Relaxed point defects in Ag2ZnGeSe4 (I-42m)

Each is one defect in a periodic cell, named by the atoms that it adds and removes. Nearby atoms may have rearranged, and its site needn't be the most stable one. Unless it was free, the lattice is the bulk crystal's, which may come from another functional.

Ag in place of one Se atom (Ag13Ge6Se23Zn6, charge -1), relaxed in r2SCAN:
48
Lattice="8.4405 2.8135 6.2746 2.8135 -8.4405 -6.2746 2.8135 8.4405 -6.2746" pbc="T T T"
Ag 5.726 -2.665 -9.445
Ag 8.209 0.41 -9.248
Se 6.968 3.627 -8.106
Se 4.314 -4.077 -7.673
Se 4.307 1.418 -7.665
Se 6.977 -1.274 -7.625
Se 10.045 1.382 -7.628
Zn 13.525 2.628 -6.492
Zn 8.402 2.717 -6.381
Ge 5.81 5.567 -6.402
Zn 8.443 -2.794 -6.289
Ge 5.512 -5.565 -6.181
Zn 2.783 -2.803 -6.193
Ge 5.533 0.01 -6.197
Ge 11.27 -0.045 -6.199
Zn 2.885 2.774 -6.188
Se 7.02 -4.185 -4.872
Se 4.232 4.348 -4.877
Se 9.692 4.325 -4.861
Se 9.874 -1.388 -4.816
Se 6.995 1.331 -4.823
Se 4.232 -1.388 -4.733
Se 12.452 1.43 -4.715
Se 6.876 7.378 -4.641
Ag 3.852 -5.967 -4.141
Ag 8.46 -5.562 -3.182
Ag 5.634 2.933 -3.236
Ag 11.402 -2.694 -3.079
Ag 8.347 -0.088 -3.061
Ag 8.367 5.82 -3.097
Ag 5.547 -2.966 -2.97
Ag 2.812 0.059 -2.994
Ag 11.072 3.029 -2.988
Se 9.711 -4.008 -1.438
Se 1.239 -1.34 -1.381
Se 9.756 1.421 -1.355
Se 4.222 1.607 -1.384
Se 7.083 4.201 -1.416
Se 6.923 -1.405 -1.294
Se 9.869 7.065 -1.311
Ge 8.454 2.86 0.041
Ge 8.334 -2.761 0.074
Zn 5.559 0.171 0.146
Ag 2.02 0.384 0.534
Se 9.964 -1.678 1.494
Se 7.173 1.468 1.496
Se 9.822 4.191 1.463
Ag 8.492 -0.213 3.076

Ag in place of one Se atom (Ag13Ge6Se23Zn6, charge -3), loosely relaxed in r2SCAN:
48
Lattice="8.4405 2.8135 6.2746 2.8135 -8.4405 -6.2746 2.8135 8.4405 -6.2746" pbc="T T T"
Ag 7.952 0.898 -10.494
Ag 6.385 2.651 -9.081
Se 9.126 1.554 -8.189
Se 4.31 -4.272 -7.76
Se 4.433 1.378 -7.755
Se 7.211 -1.268 -7.686
Se 7.096 4.613 -7.508
Ge 11.066 0.094 -6.457
Zn 2.967 -2.816 -6.264
Ge 5.743 -0.018 -6.279
Zn 8.308 2.843 -6.31
Ge 5.521 -5.777 -6.205
Ge 5.539 5.753 -6.209
Ag 2.962 -6.32 -5.56
Se 7.029 -4.337 -4.934
Se 4.358 -1.325 -4.889
Se 4.212 4.276 -4.889
Se 9.933 -1.482 -4.84
Se 7.008 1.375 -4.835
Se 6.738 7.278 -4.77
Se 12.607 1.15 -4.683
Se 9.61 4.047 -4.695
Se 2.152 -4.073 -4.389
Ag 5.852 -2.77 -3.24
Ag 8.48 -0.099 -3.159
Ag 2.869 0.043 -3.153
Ag 5.653 2.897 -3.171
Ag 8.307 5.807 -3.239
Ag 11.299 2.822 -3.127
Ag 11.173 -2.938 -3.016
Ag 3.046 5.657 -2.956
Se 4.22 1.489 -1.452
Se 9.85 6.973 -1.451
Se 1.383 -1.395 -1.43
Se 7.051 -1.43 -1.373
Se 9.86 1.378 -1.369
Se 7.125 4.151 -1.387
Se 9.71 -4.342 -1.277
Zn 5.591 -0.015 -0.077
Zn 11.292 5.552 -0.114
Zn 10.921 10.831 -0.066
Ge 8.47 2.747 0.011
Zn 5.632 5.601 0.031
Ge 8.374 -2.769 0.418
Se 7.128 1.34 1.445
Se 9.817 4.162 1.393
Ag 8.501 -0.237 3.065
Ag 5.541 2.598 3.167

Ag in place of one Zn atom (Ag13Ge6Se24Zn5, charge -1), relaxed in r2SCAN:
48
Lattice="8.4405 2.8135 6.2746 2.8135 -8.4405 -6.2746 2.8135 8.4405 -6.2746" pbc="T T T"
Ag 5.65 2.855 -9.43
Se 4.256 -4.252 -7.671
Se 6.986 -1.365 -7.726
Se 9.911 1.336 -7.67
Se 4.266 1.38 -7.706
Se 7.063 4.203 -7.683
Ge 5.639 0.002 -6.301
Zn 2.815 2.807 -6.266
Zn 8.494 2.784 -6.264
Ge 5.671 5.599 -6.335
Ge 5.63 -5.587 -6.224
Ge 11.232 -0.03 -6.213
Se 7.023 -4.207 -4.873
Se 4.275 -1.356 -4.889
Se 9.844 -1.415 -4.862
Se 6.994 1.358 -4.868
Se 4.286 4.264 -4.892
Se 9.908 4.281 -4.884
Se 6.983 6.981 -4.871
Se 4.347 -6.919 -4.8
Se 12.516 1.28 -4.766
Ag 2.803 5.576 -3.152
Ag 8.457 5.632 -3.158
Ag 8.391 -5.594 -3.122
Ag 5.622 -2.809 -3.141
Ag 11.27 -2.789 -3.139
Ag 2.861 -0.021 -3.12
Ag 8.442 -0.014 -3.14
Ag 5.602 2.812 -3.148
Ag 11.208 2.83 -3.112
Ag 5.659 8.454 -3.135
Se 9.719 -4.082 -1.484
Se 1.529 -1.572 -1.515
Se 6.995 -1.369 -1.414
Se 4.157 1.487 -1.392
Se 9.776 1.453 -1.394
Se 7.078 4.173 -1.432
Se 9.782 7.054 -1.376
Ge 8.402 -2.771 -0.069
Zn 5.583 0.048 0.032
Zn 11.242 0 0
Ge 8.423 2.817 0.021
Zn 5.624 5.633 -0.038
Ag 11.252 11.222 -0.018
Se 9.785 -1.456 1.382
Se 7.059 1.468 1.448
Se 9.816 4.161 1.431
Ag 8.396 -0.078 3.127

Zn in place of one Se atom (Ag12Ge6Se23Zn7, charge +2), relaxed in r2SCAN:
48
Lattice="8.4405 2.8135 6.2746 2.8135 -8.4405 -6.2746 2.8135 8.4405 -6.2746" pbc="T T T"
Ag 5.125 3.215 -8.964
Se 4.449 -4.08 -7.739
Se 4.17 1.24 -7.665
Se 7.034 4.362 -7.677
Se 6.917 -1.51 -7.559
Se 9.949 1.458 -7.617
Zn 3.156 -5.78 -6.415
Zn 3.006 -2.562 -6.416
Ge 5.602 5.643 -6.257
Ge 11.182 -0.083 -6.231
Ge 5.656 0.025 -6.224
Zn 8.38 2.85 -6.238
Se 4.305 4.201 -4.897
Se 6.764 7.275 -4.94
Se 7.04 -4.442 -4.776
Se 9.818 -1.417 -4.83
Se 4.288 -1.302 -4.784
Se 12.485 1.322 -4.792
Se 7.032 1.375 -4.839
Se 9.71 4.403 -4.773
Ag 5.678 -2.881 -3.26
Ag 3.014 5.778 -3.342
Ag 11.065 2.872 -3.216
Ag 8.186 6 -3.178
Ag 11.369 -2.635 -3.086
Ag 8.413 -0.038 -3.097
Ag 2.925 0.22 -3.121
Ag 5.758 2.905 -3.12
Ag 5.96 8.016 -2.635
Se 1.524 -1.395 -1.495
Se 9.836 -4.213 -1.369
Se 7.042 -1.511 -1.436
Se 4.297 1.541 -1.404
Se 9.786 1.454 -1.437
Se 7.14 4.232 -1.375
Se 9.804 7.063 -1.379
Zn 10.858 10.66 -0.349
Zn 5.667 0.027 -0.05
Ge 8.305 -2.861 0.029
Ge 8.474 2.818 0.015
Zn 11.217 5.554 0.026
Ge 2.788 2.603 0.148
Zn 5.602 5.483 0.092
Se 10.032 -1.619 1.248
Se 7.286 1.234 1.391
Se 9.765 4.189 1.48
Ag 5.715 2.466 2.989
Ag 8.652 -0.183 3.179

Zn in place of one Se atom (Ag12Ge6Se23Zn7, charge -2), relaxed in r2SCAN:
48
Lattice="8.4405 2.8135 6.2746 2.8135 -8.4405 -6.2746 2.8135 8.4405 -6.2746" pbc="T T T"
Ag 5.858 1.895 -10.049
Ag 7.978 0.414 -8.909
Se 6.836 3.659 -8.238
Se 4.272 -4.316 -7.672
Se 4.196 1.345 -7.685
Se 10.012 1.431 -7.677
Se 6.83 -1.474 -7.608
Zn 8.285 2.788 -6.516
Ge 5.797 5.795 -6.506
Zn 2.844 -2.924 -6.204
Ge 5.491 -0.045 -6.224
Ge 11.22 -0.014 -6.218
Zn 2.873 2.887 -6.243
Zn 13.785 2.965 -5.836
Se 4.28 4.437 -4.979
Se 7.019 -4.249 -4.931
Se 7.017 1.291 -4.932
Se 9.53 4.409 -4.911
Se 9.848 -1.414 -4.834
Se 6.783 7.69 -4.764
Se 4.172 -1.4 -4.742
Se 12.362 1.364 -4.666
Ag 5.897 3.144 -3.438
Ag 2.747 5.561 -3.203
Ag 8.346 6.143 -3.225
Ag 5.514 -3.021 -3.073
Ag 11.203 -2.897 -3.055
Ag 8.362 -0.064 -3.075
Ag 10.935 3.037 -3.137
Ag 2.792 0.087 -2.959
Se 4.481 1.666 -1.72
Se 7.207 4.32 -1.468
Se 6.905 -1.459 -1.386
Se 9.804 1.388 -1.376
Se 9.884 7.206 -1.377
Se 9.68 -4.181 -1.273
Se 1.199 -1.099 -1.26
Zn 5.589 0.249 -0.056
Ge 2.951 2.663 -0.094
Ge 8.293 -2.774 0.042
Ge 8.506 2.883 -0.023
Zn 5.641 5.596 -0.003
Zn 2.029 0.748 1.079
Se 7.209 1.473 1.393
Se 9.847 4.234 1.415
Se 9.867 -1.67 1.518
Ag 5.705 2.887 3.024
Ag 8.717 0.063 3.143

Zn in place of one Se atom (Ag12Ge6Se23Zn7, charge -1, atomic moments summing to 0.7 μB), relaxed in r2SCAN:
48
Lattice="8.4405 2.8135 6.2746 2.8135 -8.4405 -6.2746 2.8135 8.4405 -6.2746" pbc="T T T"
Ag 5.852 1.96 -10.058
Ag 7.96 0.5 -8.952
Se 6.851 3.757 -8.152
Se 4.296 -4.272 -7.697
Se 4.234 1.354 -7.697
Se 10.003 1.441 -7.68
Se 6.875 -1.437 -7.616
Zn 8.3 2.789 -6.459
Ge 5.717 5.733 -6.471
Zn 2.875 2.856 -6.259
Zn 2.852 -2.893 -6.22
Ge 5.505 -0.046 -6.223
Ge 11.228 -0.011 -6.232
Zn 13.747 2.938 -5.921
Se 7.03 -4.26 -4.94
Se 7.016 1.286 -4.916
Se 4.277 4.398 -4.95
Se 9.554 4.404 -4.894
Se 9.866 -1.4 -4.841
Se 6.74 7.562 -4.812
Se 4.185 -1.392 -4.744
Se 12.374 1.376 -4.669
Ag 5.856 3.08 -3.398
Ag 2.794 5.62 -3.201
Ag 8.309 6.067 -3.188
Ag 5.555 -3.009 -3.097
Ag 11.235 -2.854 -3.062
Ag 8.382 -0.06 -3.073
Ag 10.958 3.048 -3.117
Ag 2.771 0.084 -2.97
Se 4.445 1.639 -1.686
Se 7.178 4.29 -1.466
Se 6.917 -1.45 -1.383
Se 9.808 1.397 -1.375
Se 9.878 7.182 -1.381
Se 9.697 -4.148 -1.296
Se 1.228 -1.129 -1.243
Ge 2.923 2.698 -0.106
Ge 8.293 -2.766 0.05
Zn 5.587 0.214 -0.037
Ge 8.502 2.876 -0.021
Zn 5.653 5.612 -0.016
Zn 2.027 0.726 1.04
Se 7.196 1.469 1.399
Se 9.842 4.231 1.414
Se 9.88 -1.649 1.504
Ag 5.705 2.877 3.041
Ag 8.644 0.036 3.139

Zn in place of one Ag atom (Ag11Ge6Se24Zn7, charge +1), relaxed in r2SCAN:
48
Lattice="8.4405 2.8135 6.2746 2.8135 -8.4405 -6.2746 2.8135 8.4405 -6.2746" pbc="T T T"
Zn 5.623 2.818 -9.411
Se 4.298 1.416 -7.832
Se 6.934 4.248 -7.83
Se 4.234 -4.264 -7.655
Se 6.984 -1.399 -7.716
Se 9.889 1.353 -7.729
Ge 5.68 0.033 -6.334
Ge 11.243 0.001 -6.281
Zn 8.444 2.804 -6.348
Ge 5.567 5.62 -6.316
Ge 5.611 -5.571 -6.211
Zn 2.855 -2.79 -6.226
Zn 14.031 2.829 -6.207
Se 9.887 -1.367 -4.87
Se 4.306 -1.287 -4.891
Se 6.995 1.409 -4.901
Se 4.264 4.218 -4.899
Se 9.849 4.257 -4.892
Se 6.98 6.932 -4.911
Se 7.019 -4.249 -4.822
Se 12.597 1.347 -4.84
Se 4.223 -6.941 -4.72
Ag 8.441 0.024 -3.164
Ag 11.178 2.804 -3.15
Ag 2.798 5.57 -3.16
Ag 5.648 8.365 -3.154
Ag 5.674 -2.744 -3.143
Ag 2.826 0.019 -3.147
Ag 5.577 2.753 -3.102
Ag 8.409 5.605 -3.136
Se 9.839 -4.157 -1.383
Se 1.423 -1.378 -1.398
Se 7.121 -1.428 -1.375
Se 9.816 1.418 -1.383
Se 7.056 4.15 -1.425
Se 9.774 7.089 -1.45
Se 4.112 1.448 -1.335
Zn 11.231 5.66 -0.068
Ge 8.457 -2.835 0.033
Zn 5.624 0.002 0.017
Ge 8.446 2.812 -0.005
Zn 5.639 5.623 -0.007
Se 7.094 1.444 1.415
Se 9.842 4.184 1.369
Se 9.857 -1.484 1.542
Ag 8.467 5.614 3.106
Ag 8.446 0.049 3.171
Ag 5.686 2.811 3.16

Zn in place of one Ge atom (Ag12Ge5Se24Zn7, charge -2), relaxed in r2SCAN:
48
Lattice="8.4405 2.8135 6.2746 2.8135 -8.4405 -6.2746 2.8135 8.4405 -6.2746" pbc="T T T"
Zn 5.61 -0.003 -12.493
Ag 5.657 -2.793 -9.384
Ag 8.419 -0.049 -9.379
Ag 5.615 2.804 -9.373
Se 4.251 -4.273 -7.679
Se 7.025 -1.408 -7.701
Se 4.226 1.406 -7.714
Se 9.869 1.396 -7.683
Se 7.009 4.278 -7.672
Zn 5.624 0.004 -6.269
Ge 11.23 0.026 -6.273
Ge 5.623 5.617 -6.275
Zn 2.852 -2.793 -6.192
Zn 8.396 2.803 -6.199
Se 7.026 -4.28 -4.877
Se 9.898 -1.374 -4.875
Se 4.238 4.271 -4.883
Se 9.902 4.273 -4.874
Se 7.004 7.004 -4.885
Se 4.277 -6.989 -4.836
Se 4.227 -1.403 -4.837
Se 7.025 1.409 -4.841
Se 12.587 1.364 -4.824
Ag 5.601 -2.813 -3.188
Ag 2.826 -0.043 -3.158
Ag 8.433 0.046 -3.178
Ag 5.644 2.805 -3.172
Ag 11.239 2.859 -3.086
Ag 8.442 5.618 -3.143
Se 7.083 -1.456 -1.458
Se 9.808 -4.184 -1.398
Se 1.424 -1.428 -1.387
Se 9.818 1.406 -1.391
Se 4.169 1.453 -1.435
Se 7.092 4.155 -1.409
Se 9.773 7.103 -1.41
Zn 11.283 5.607 -0.082
Zn 5.617 5.654 -0.083
Ge 8.43 -2.8 -0.003
Zn 5.638 -0.003 -0.044
Ge 2.818 2.813 0.003
Ge 8.477 2.804 -0.011
Se 9.806 -1.471 1.407
Se 7.093 1.433 1.396
Se 9.812 4.19 1.403
Ag 8.454 -0.019 3.144
Ag 5.639 2.788 3.138
Ag 8.443 5.623 3.136

Zn in place of one Ge atom (Ag12Ge5Se24Zn7, charge -1, atomic moments summing to 0.8 μB), relaxed in r2SCAN:
48
Lattice="8.4405 2.8135 6.2746 2.8135 -8.4405 -6.2746 2.8135 8.4405 -6.2746" pbc="T T T"
Zn 5.612 -0.007 -12.502
Ag 5.672 -2.772 -9.38
Ag 5.605 2.806 -9.371
Se 4.271 -4.254 -7.688
Se 7.04 -1.41 -7.681
Se 4.226 1.412 -7.714
Se 9.854 1.374 -7.684
Se 6.995 4.249 -7.682
Zn 5.634 0.013 -6.259
Ge 11.231 0.012 -6.265
Ge 5.61 5.622 -6.274
Zn 2.856 -2.795 -6.2
Zn 8.403 2.796 -6.198
Se 7.012 -4.277 -4.859
Se 9.895 -1.373 -4.859
Se 4.241 4.266 -4.884
Se 9.905 4.272 -4.88
Se 7.008 6.995 -4.899
Se 4.274 -6.984 -4.843
Se 4.231 -1.398 -4.843
Se 7.032 1.409 -4.83
Se 12.584 1.369 -4.825
Ag 5.562 -2.811 -3.162
Ag 2.82 -0.047 -3.161
Ag 8.436 0.053 -3.152
Ag 5.641 2.809 -3.168
Ag 11.238 2.867 -3.077
Ag 8.439 5.62 -3.146
Ag 5.601 8.388 -3.11
Se 7.083 -1.464 -1.473
Se 9.816 -4.198 -1.42
Se 1.424 -1.433 -1.398
Se 9.831 1.423 -1.402
Se 4.167 1.452 -1.443
Se 7.089 4.16 -1.416
Se 9.772 7.105 -1.419
Zn 5.639 0.007 -0.053
Zn 5.631 5.633 -0.051
Zn 11.267 5.626 -0.072
Ge 8.441 -2.814 -0.018
Ge 2.83 2.814 0.001
Ge 8.464 2.819 -0.006
Se 9.807 -1.471 1.395
Se 7.098 1.429 1.389
Se 9.817 4.189 1.4
Ag 8.455 -0.017 3.139
Ag 5.623 2.769 3.142
Ag 8.458 5.636 3.145

Ge in place of one Se atom (Ag12Ge7Se23Zn6, charge -2), relaxed in r2SCAN:
48
Lattice="8.4405 2.8135 6.2746 2.8135 -8.4405 -6.2746 2.8135 8.4405 -6.2746" pbc="T T T"
Ag 8.028 0.496 -9.44
Ag 6.314 2.624 -8.858
Se 4.393 -4.171 -7.914
Se 9.845 1.341 -7.678
Se 4.273 1.373 -7.69
Se 7.059 -1.323 -7.636
Se 7.175 4.555 -7.45
Ge 5.522 -5.581 -6.303
Zn 3.011 -2.924 -6.332
Ge 5.609 -0.012 -6.234
Zn 8.438 2.789 -6.179
Ge 5.517 5.726 -6.221
Ge 3.827 -6.758 -4.941
Se 7.103 -4.36 -4.938
Se 4.22 -1.372 -4.876
Se 9.933 -1.409 -4.858
Se 12.555 1.383 -4.913
Se 4.227 4.234 -4.872
Se 2.263 -4.632 -4.754
Se 6.953 1.374 -4.847
Se 6.676 7.279 -4.768
Se 9.727 4.183 -4.728
Ag 5.718 -2.884 -3.36
Ag 8.327 5.858 -3.312
Ag 8.427 -0.037 -3.162
Ag 2.962 5.856 -3.242
Ag 2.759 -0.035 -3.095
Ag 11.207 2.816 -3.112
Ag 5.643 2.862 -3.092
Ag 11.156 -2.864 -2.974
Se 9.481 -4.209 -1.554
Se 6.833 -1.364 -1.589
Se 9.829 7.079 -1.491
Se 1.294 -1.441 -1.407
Se 9.869 1.318 -1.37
Se 4.112 1.495 -1.428
Se 7.185 4.142 -1.408
Zn 10.987 -5.459 -0.115
Zn 5.517 -0.022 -0.08
Ge 8.487 2.694 0.01
Zn 5.699 5.579 -0.01
Zn 11.186 5.589 -0.032
Ge 8.437 8.408 -0.029
Ge 8.34 -2.631 0.108
Se 7.256 1.137 1.399
Se 9.755 4.149 1.431
Ag 8.953 -0.322 2.949
Ag 5.667 2.482 2.968

Ge in place of one Ag atom (Ag11Ge7Se24Zn6, charge +3), loosely relaxed in r2SCAN:
48
Lattice="8.4405 2.8135 6.2746 2.8135 -8.4405 -6.2746 2.8135 8.4405 -6.2746" pbc="T T T"
Ge 5.593 2.817 -9.421
Se 4.283 1.4 -7.93
Se 6.899 4.254 -7.902
Se 9.942 1.355 -7.773
Se 6.965 -1.506 -7.716
Se 4.185 -4.311 -7.616
Zn 8.489 2.713 -6.374
Ge 5.765 -0.025 -6.326
Ge 5.478 5.673 -6.3
Ge 5.65 -5.523 -6.205
Zn 2.928 -2.732 -6.237
Zn 13.944 2.793 -6.178
Se 9.859 -1.364 -4.864
Se 4.341 -1.258 -4.873
Se 7.019 1.401 -4.918
Se 4.247 4.209 -4.91
Se 9.725 4.298 -4.926
Se 6.936 6.975 -4.945
Se 7.07 -4.293 -4.772
Se 12.564 1.314 -4.82
Se 4.232 -6.958 -4.605
Ag 11.075 2.828 -3.267
Ag 5.718 -2.774 -3.168
Ag 2.72 5.493 -3.154
Ag 8.476 0.045 -3.129
Ag 2.912 0.092 -3.135
Ag 5.62 2.776 -3.141
Ag 8.282 5.66 -3.14
Ag 5.669 8.276 -3.047
Se 9.737 7.079 -1.476
Se 9.87 -4.126 -1.364
Se 7.113 -1.421 -1.391
Se 1.437 -1.263 -1.387
Se 9.871 1.433 -1.389
Se 7.059 4.132 -1.419
Se 4.143 1.504 -1.318
Zn 11.177 5.711 -0.067
Ge 8.398 -2.879 -0.001
Zn 5.632 0.023 0.002
Ge 8.478 2.814 -0.022
Zn 5.665 5.582 0.029
Ge 8.409 8.418 -0.009
Se 7.163 1.395 1.39
Se 9.888 4.167 1.352
Se 9.806 -1.454 1.643
Ag 8.488 5.611 3.034
Ag 5.831 2.78 3.155
Ag 8.422 0.14 3.296

Ge in place of one Ag atom (Ag11Ge7Se24Zn6, charge +2, atomic moments summing to 0.7 μB), relaxed in r2SCAN:
48
Lattice="8.4405 2.8135 6.2746 2.8135 -8.4405 -6.2746 2.8135 8.4405 -6.2746" pbc="T T T"
Ge 5.617 2.809 -9.417
Ag 8.442 -0.074 -9.316
Se 4.241 1.361 -7.779
Se 6.96 4.296 -7.757
Se 4.207 -4.302 -7.656
Se 6.946 -1.45 -7.707
Se 9.923 1.385 -7.733
Ge 5.654 -5.573 -6.264
Zn 2.875 -2.765 -6.265
Ge 5.695 -0.022 -6.288
Ge 11.228 -0.002 -6.275
Zn 8.465 2.761 -6.32
Ge 5.542 5.674 -6.263
Zn 13.983 2.793 -6.244
Se 9.865 -1.362 -4.873
Se 4.305 -1.33 -4.86
Se 7.017 1.368 -4.892
Se 4.261 4.234 -4.881
Se 9.783 4.309 -4.891
Se 6.951 7.011 -4.888
Se 4.282 -7.009 -4.777
Se 7.047 -4.302 -4.821
Se 12.59 1.339 -4.838
Ag 5.695 -2.821 -3.171
Ag 5.653 2.79 -3.154
Ag 11.144 2.839 -3.237
Ag 2.74 5.525 -3.155
Ag 8.48 0.018 -3.12
Ag 2.886 0.057 -3.144
Ag 8.324 5.666 -3.122
Se 9.837 -4.141 -1.393
Se 7.084 -1.432 -1.412
Se 1.455 -1.34 -1.404
Se 4.18 1.478 -1.38
Se 9.847 1.452 -1.406
Se 7.061 4.155 -1.412
Se 9.759 7.088 -1.441
Ge 8.403 -2.849 -0.017
Zn 5.631 0.015 0.006
Ge 8.465 2.819 -0.013
Zn 5.634 5.607 0.009
Zn 11.199 5.693 -0.03
Se 7.141 1.408 1.395
Se 9.857 4.171 1.382
Se 9.774 -1.426 1.492
Ag 5.775 2.782 3.137
Ag 8.454 5.615 3.06
Ag 8.443 0.077 3.248

Ge in place of one Zn atom (Ag12Ge7Se24Zn5, charge +2), relaxed in r2SCAN:
48
Lattice="8.4405 2.8135 6.2746 2.8135 -8.4405 -6.2746 2.8135 8.4405 -6.2746" pbc="T T T"
Ag 5.665 -2.808 -9.364
Ag 5.631 2.8 -9.36
Se 4.218 -4.259 -7.709
Se 4.258 1.368 -7.673
Se 9.871 1.407 -7.721
Se 6.962 4.319 -7.681
Se 6.982 -1.36 -7.64
Zn 2.813 -2.772 -6.266
Zn 8.407 2.824 -6.27
Ge 5.614 0.015 -6.245
Ge 5.622 5.607 -6.187
Se 4.232 -7.031 -4.877
Se 6.956 -4.278 -4.862
Se 9.928 -1.317 -4.868
Se 6.985 1.384 -4.853
Se 12.681 1.412 -4.882
Se 4.266 -1.371 -4.841
Se 9.903 4.23 -4.847
Se 4.234 4.254 -4.832
Se 6.995 6.997 -4.843
Ag 2.784 0.01 -3.174
Ag 8.422 0.007 -3.159
Ag 5.639 -2.795 -3.123
Ag 5.613 2.792 -3.117
Ag 11.26 2.824 -3.099
Ag 8.447 5.591 -3.14
Ag 5.61 8.386 -3.102
Se 9.827 -4.206 -1.416
Se 7.12 -1.476 -1.414
Se 1.375 -1.411 -1.417
Se 4.157 1.403 -1.433
Se 9.802 1.428 -1.436
Se 7.053 4.187 -1.426
Se 9.819 7.074 -1.44
Ge 2.839 2.842 -0.083
Ge 8.423 8.434 -0.093
Ge 11.251 -5.608 -0.016
Zn 5.636 -0.015 -0.007
Ge 8.446 2.821 -0.046
Zn 5.642 5.628 0.009
Zn 11.25 5.618 0.003
Ge 8.425 -2.783 0.089
Se 9.854 -1.456 1.445
Se 7.083 1.451 1.363
Se 9.799 4.168 1.38
Ag 8.386 -0.012 3.077
Ag 5.631 2.772 3.082
Ag 8.47 5.612 3.088
